Relaxed structures: Fm-3m YSb(100) on R-3m PtCoO2(0001)

6 cells of YSb(100) on 17 of PtCoO2(0001), with [01-3] along [52-70]; the film is strained by +3.9% and −2.3% in the plane and +0.0% along its normal. The learned potential PET-MAD placed the film on the substrate, for up to three pairs of terminations. DFT then relaxed up to 6 Å on each side of the interface, with the rest of the substrate held and the rest of the film rigid, and the same atoms of each slab alone.

The interface (34 Co, 68 O, 34 Pt, 24 Sb and 24 Y atoms), relaxed in r2SCAN+rVV10:
184
Lattice="-2.8154 9.7527 0 -9.8537 -7.3145 0 0 0 35.84" pbc="T T F"
O -9.851 -4.064 7.138
O -7.036 -4.064 7.138
O -11.259 -1.626 7.138
O -8.444 -1.626 7.138
O -5.628 -1.626 7.138
O -2.813 -1.626 7.138
O -9.851 0.813 7.138
O -7.036 0.813 7.138
O -4.221 0.813 7.138
O -1.405 0.813 7.138
O -11.259 3.251 7.138
O -8.444 3.251 7.138
O -5.628 3.251 7.138
O -2.813 3.251 7.138
O -7.036 5.689 7.138
O -4.221 5.689 7.138
O -2.813 8.127 7.138
Co -9.852 -5.69 8.008
Co -8.444 -3.252 8.008
Co -5.629 -3.252 8.008
Co -9.852 -0.814 8.008
Co -7.037 -0.814 8.008
Co -4.221 -0.814 8.008
Co -1.406 -0.813 8.008
Co -11.26 1.625 8.008
Co -8.444 1.625 8.008
Co -5.629 1.625 8.008
Co -2.814 1.625 8.008
Co -9.852 4.063 8.008
Co -7.037 4.063 8.008
Co -4.221 4.063 8.008
Co -1.406 4.063 8.008
Co -5.629 6.501 8.008
Co -2.814 6.501 8.008
O -8.444 -4.878 9.005
O -9.852 -2.44 9.005
O -7.037 -2.44 9.005
O -4.221 -2.44 9.005
O -11.26 -0.002 9.005
O -8.444 -0.002 9.005
O -5.629 -0.002 9.005
O -2.814 -0.002 9.005
O -9.852 2.436 9.005
O -7.037 2.436 9.005
O -4.221 2.436 9.005
O -1.406 2.436 9.005
O -8.444 4.874 9.005
O -5.629 4.874 9.005
O -2.814 4.874 9.005
O -4.221 7.312 9.005
O -2.814 9.751 9.005
Pt -8.447 -4.878 10.975
Pt -9.854 -2.439 10.975
Pt -7.039 -2.439 10.975
Pt -4.223 -2.439 10.975
Pt -11.262 -0.001 10.975
Pt -8.447 -0.001 10.975
Pt -5.631 -0.001 10.975
Pt -2.816 -0.001 10.975
Pt 0 -0.001 10.975
Pt -9.854 2.437 10.975
Pt -7.039 2.437 10.975
Pt -4.223 2.437 10.975
Pt -1.408 2.437 10.975
Pt -8.447 4.875 10.975
Pt -5.631 4.875 10.975
Pt -2.816 4.875 10.975
Pt -4.223 7.313 10.975
O -8.452 -4.873 12.956
O -9.864 -2.429 12.965
O -7.028 -2.425 12.971
O -4.221 -2.43 12.984
O -11.274 0.001 12.972
O -8.442 0.011 12.971
O -5.622 -0.001 12.989
O -2.811 -0.001 12.995
O -0.02 -0.004 12.976
O -9.854 2.44 12.967
O -7.03 2.435 12.98
O -4.22 2.429 12.995
O -1.425 2.428 12.983
O -8.443 4.869 12.963
O -5.617 4.868 12.981
O -2.823 4.873 12.987
O -4.233 7.302 12.992
Co -9.857 -4.058 13.921
Co -7.045 -4.063 13.912
Co -8.453 -1.616 13.926
Co -9.861 0.815 13.928
Co -11.269 3.251 13.919
Co -8.441 3.251 13.935
Co -7.04 5.677 13.93
Co -11.268 -1.624 13.95
Co -5.627 -1.625 13.96
Co -2.812 -1.624 13.969
Co -7.041 0.81 13.953
Co -4.216 0.811 13.974
Co -1.413 0.808 13.976
Co -5.629 3.247 13.96
Co -2.813 3.253 13.968
Co -4.219 5.679 13.975
Co -2.819 8.126 13.953
O -8.444 -3.254 14.823
O -11.272 1.627 14.843
O -9.83 -5.682 14.899
O -5.636 -3.287 14.9
O -9.858 -0.796 14.9
O -7.061 -0.802 14.906
O -4.201 -0.806 14.925
O -8.446 1.615 14.906
O -5.639 1.601 14.939
O -9.875 4.085 14.878
O -7.04 4.066 14.863
O -1.406 4.074 14.887
O -5.657 6.478 14.911
O -2.8 6.495 14.946
O -1.403 -0.804 14.953
O -2.816 1.627 14.957
O -4.212 4.067 14.95
Pt -9.791 -5.645 16.983
Pt -5.649 -3.319 17.025
Pt -8.479 -3.074 16.988
Pt -4.282 -0.905 17.032
Pt -9.858 -0.761 17.024
Pt -7.011 -0.824 17.031
Pt -11.201 1.687 17.019
Pt -7.065 3.995 17.045
Pt -9.901 4.12 16.974
Pt -5.635 6.451 16.993
Pt -1.409 -0.838 17.138
Pt -5.613 1.589 17.056
Pt -8.507 1.733 17.051
Pt -2.654 1.683 17.117
Pt -4.272 3.984 17.094
Pt -1.324 4.133 17.084
Pt -2.838 6.523 17.119
Sb -5.727 -1.802 19.13
Sb -4.52 7.072 19.196
Sb -0.926 1.799 19.319
Sb -5.111 2.706 19.322
Sb -9.336 3.123 19.257
Y -8.178 -3.964 19.358
Y -3.332 0.113 19.4
Y -7.526 0.679 19.402
Y -2.603 4.477 19.407
Y -6.952 5.195 19.383
Sb -9.919 -1.181 19.513
Y -11.905 1.401 19.483
Y -5.105 2.61 22.447
Y -9.341 3.352 22.425
Sb -8.231 -3.751 22.485
Y -5.792 -1.885 22.457
Y -10.008 -1.103 22.462
Sb -3.341 -0.062 22.491
Sb -7.539 0.75 22.492
Sb -11.818 1.545 22.543
Y -0.873 1.769 22.46
Sb -2.641 4.407 22.512
Sb -6.888 5.229 22.494
Y -4.427 7.036 22.468
Sb -5.803 -1.898 25.517
Sb -10.026 -1.085 25.517
Sb -0.876 1.759 25.517
Sb -5.099 2.572 25.517
Sb -9.322 3.385 25.517
Sb -4.395 7.042 25.517
Y -8.264 -3.728 25.591
Y -3.337 -0.071 25.591
Y -7.56 0.742 25.591
Y -11.783 1.554 25.591
Y -2.633 4.399 25.591
Y -6.857 5.212 25.591
Y -5.805 -1.899 28.502
Y -10.028 -1.086 28.502
Y -0.878 1.758 28.502
Y -5.101 2.571 28.502
Y -9.324 3.384 28.502
Y -4.397 7.041 28.502
Sb -8.266 -3.729 28.745
Sb -3.339 -0.072 28.745
Sb -7.562 0.741 28.745
Sb -11.786 1.554 28.745
Sb -2.636 4.398 28.745
Sb -6.859 5.211 28.745

The strained slab of Fm-3m YSb(100) alone (24 Sb and 24 Y atoms), relaxed in r2SCAN+rVV10:
48
Lattice="-2.8154 9.7527 0 -9.8537 -7.3145 0 0 0 23.04" pbc="T T F"
Sb -5.783 -1.906 6.788
Sb -10.006 -1.093 6.788
Sb -0.856 1.751 6.788
Sb -5.079 2.564 6.788
Sb -9.302 3.377 6.788
Sb -4.375 7.034 6.788
Y -8.246 -3.735 7.019
Y -3.319 -0.077 7.019
Y -7.542 0.735 7.019
Y -11.765 1.548 7.019
Y -2.616 4.393 7.019
Y -6.839 5.206 7.019
Y -5.781 -1.908 9.933
Y -10.004 -1.096 9.933
Y -0.854 1.749 9.933
Y -5.077 2.561 9.933
Y -9.3 3.374 9.933
Y -4.373 7.031 9.933
Sb -8.245 -3.737 10.019
Sb -3.318 -0.08 10.019
Sb -7.541 0.733 10.019
Sb -11.764 1.546 10.019
Sb -2.614 4.39 10.019
Sb -6.837 5.203 10.019
Sb -5.78 -1.912 13.026
Sb -10.003 -1.099 13.026
Sb -0.853 1.746 13.026
Sb -5.076 2.558 13.026
Sb -9.299 3.371 13.026
Sb -4.372 7.028 13.026
Y -8.241 -3.742 13.1
Y -3.314 -0.085 13.1
Y -7.537 0.728 13.1
Y -11.761 1.541 13.1
Y -2.611 4.385 13.1
Y -6.834 5.198 13.1
Y -5.782 -1.912 16.01
Y -10.005 -1.1 16.01
Y -0.855 1.745 16.01
Y -5.078 2.558 16.01
Y -9.301 3.37 16.01
Y -4.374 7.028 16.01
Sb -8.243 -3.743 16.254
Sb -3.317 -0.085 16.254
Sb -7.539 0.727 16.254
Sb -11.763 1.54 16.254
Sb -2.613 4.385 16.254
Sb -6.836 5.197 16.254

The interface (34 Co, 68 O, 34 Pt, 24 Sb and 24 Y atoms), relaxed in r2SCAN+rVV10:
184
Lattice="-2.8154 9.7527 0 -9.8537 -7.3145 0 0 0 34.56" pbc="T T F"
Pt -9.85 -7.29 6.505
Pt -8.442 -4.852 6.505
Pt -9.85 -2.414 6.505
Pt -7.034 -2.414 6.505
Pt -4.219 -2.414 6.505
Pt -11.258 0.025 6.505
Pt -8.442 0.025 6.505
Pt -5.627 0.025 6.505
Pt -2.811 0.025 6.505
Pt -9.85 2.463 6.505
Pt -7.034 2.463 6.505
Pt -4.219 2.463 6.505
Pt -1.404 2.463 6.505
Pt -8.442 4.901 6.505
Pt -5.627 4.901 6.505
Pt -2.811 4.901 6.505
Pt -4.219 7.339 6.505
O -9.852 -7.312 8.612
O -8.444 -4.873 8.612
O -9.852 -2.435 8.612
O -7.036 -2.435 8.612
O -4.221 -2.435 8.612
O -11.259 0.003 8.612
O -8.444 0.003 8.612
O -5.629 0.003 8.612
O -2.813 0.003 8.612
O -9.852 2.441 8.612
O -7.036 2.441 8.612
O -4.221 2.441 8.612
O -1.406 2.441 8.612
O -8.444 4.879 8.612
O -5.629 4.879 8.612
O -2.813 4.879 8.612
O -4.221 7.317 8.612
Co -9.852 -4.061 9.547
Co -7.037 -4.061 9.547
Co -11.26 -1.623 9.547
Co -8.445 -1.623 9.547
Co -5.629 -1.623 9.547
Co -2.814 -1.623 9.547
Co -9.852 0.815 9.547
Co -7.037 0.815 9.547
Co -4.222 0.815 9.547
Co -1.406 0.815 9.547
Co -11.26 3.253 9.547
Co -8.445 3.253 9.547
Co -5.629 3.253 9.547
Co -2.814 3.253 9.547
Co -7.037 5.691 9.547
Co -4.222 5.691 9.547
Co -2.814 8.129 9.547
O -9.852 -5.687 10.509
O -8.444 -3.249 10.509
O -5.629 -3.249 10.509
O -9.852 -0.811 10.509
O -7.037 -0.811 10.509
O -4.221 -0.811 10.509
O -1.406 -0.811 10.509
O -11.26 1.627 10.509
O -8.444 1.628 10.509
O -5.629 1.627 10.509
O -2.814 1.627 10.509
O -9.852 4.066 10.509
O -7.037 4.066 10.509
O -4.221 4.066 10.509
O -1.406 4.066 10.509
O -5.629 6.504 10.509
O -2.814 6.504 10.509
Pt -9.855 -5.689 12.493
Pt -8.428 -3.245 12.505
Pt -5.626 -3.243 12.505
Pt -9.861 -0.823 12.486
Pt -7.03 -0.827 12.495
Pt -4.218 -0.813 12.505
Pt -1.408 -0.824 12.5
Pt -11.245 1.63 12.494
Pt -8.438 1.637 12.496
Pt -5.638 1.625 12.501
Pt -2.813 1.621 12.499
Pt -9.856 4.061 12.494
Pt -7.038 4.065 12.499
Pt -4.228 4.057 12.499
Pt -1.403 4.052 12.497
Pt -5.632 6.503 12.505
Pt -2.824 6.502 12.496
O -9.857 -5.689 14.483
O -8.415 -3.243 14.512
O -5.634 -3.233 14.514
O -9.864 -0.835 14.465
O -7.024 -0.849 14.488
O -4.216 -0.814 14.513
O -1.41 -0.838 14.498
O -11.228 1.629 14.484
O -5.65 1.626 14.502
O -2.81 1.613 14.497
O -8.437 1.652 14.489
O -1.396 4.038 14.491
O -9.86 4.051 14.488
O -7.038 4.06 14.498
O -4.231 4.052 14.494
O -5.636 6.505 14.514
O -2.828 6.498 14.488
Co -8.442 -4.894 15.433
Co -11.246 -0.027 15.433
Co -8.448 -0.009 15.372
Co -5.647 -0.001 15.445
Co -12.643 2.435 15.419
Co -4.227 2.431 15.448
Co -8.459 4.872 15.414
Co -2.794 4.873 15.439
Co -9.861 -2.43 15.452
Co -7.039 -2.438 15.508
Co -4.22 -2.435 15.483
Co -2.801 0 15.463
Co -9.856 2.447 15.473
Co -7.041 2.439 15.484
Co -1.405 2.418 15.464
Co -5.631 4.873 15.456
Co -4.221 7.297 15.468
O -9.857 -4.07 16.432
O -11.255 -1.627 16.398
O -9.828 0.785 16.413
O -7.101 0.772 16.446
O -11.288 3.274 16.442
O -2.775 8.098 16.413
O -8.467 -1.581 16.48
O -5.608 -1.604 16.496
O -1.356 0.749 16.47
O -4.235 0.813 16.462
O -2.817 3.237 16.452
O -8.436 3.283 16.489
O -5.601 3.275 16.5
O -4.201 5.647 16.47
O -7.074 5.668 16.455
O -7.062 -4.128 16.572
O -2.8 -1.552 16.6
Y -4.084 4.05 18.032
Y -4.49 -0.59 18.103
Y -8.589 0.104 18.075
Y -8.135 4.764 18.13
Y -3.705 8.958 18.089
Y -8.906 -4.304 18.288
Sb -11.156 -1.983 19.231
Sb -10.633 2.55 19.212
Sb -5.653 6.5 19.341
Sb -6.85 -2.313 19.4
Sb -6.351 1.991 19.352
Sb -2.242 1.523 19.473
Y -9.051 -1.377 21.738
Sb -2.393 -0.316 21.728
Y -3.373 6.737 21.679
Y -9.785 -5.836 21.762
Sb -7.348 -4.025 21.769
Y -4.835 -2.154 21.793
Sb -6.624 0.523 21.826
Sb -10.823 1.304 21.801
Y -4.167 2.382 21.779
Y -8.374 3.109 21.767
Sb -5.92 4.997 21.799
Sb -1.661 4.175 21.857
Sb -9.711 -5.544 24.812
Sb -4.784 -1.887 24.812
Sb -9.007 -1.074 24.812
Sb -4.08 2.583 24.812
Sb -8.303 3.396 24.812
Sb -3.376 7.053 24.812
Y -7.245 -3.717 24.886
Y -2.318 -0.06 24.886
Y -6.542 0.753 24.886
Y -10.765 1.566 24.886
Y -1.615 4.41 24.886
Y -5.838 5.223 24.886
Y -9.713 -5.545 27.796
Y -4.786 -1.887 27.796
Y -9.009 -1.075 27.796
Y -4.082 2.583 27.796
Y -8.305 3.395 27.796
Y -3.378 7.053 27.796
Sb -7.247 -3.717 28.04
Sb -2.321 -0.06 28.04
Sb -6.544 0.752 28.04
Sb -10.767 1.565 28.04
Sb -1.617 4.41 28.04
Sb -5.84 5.222 28.04
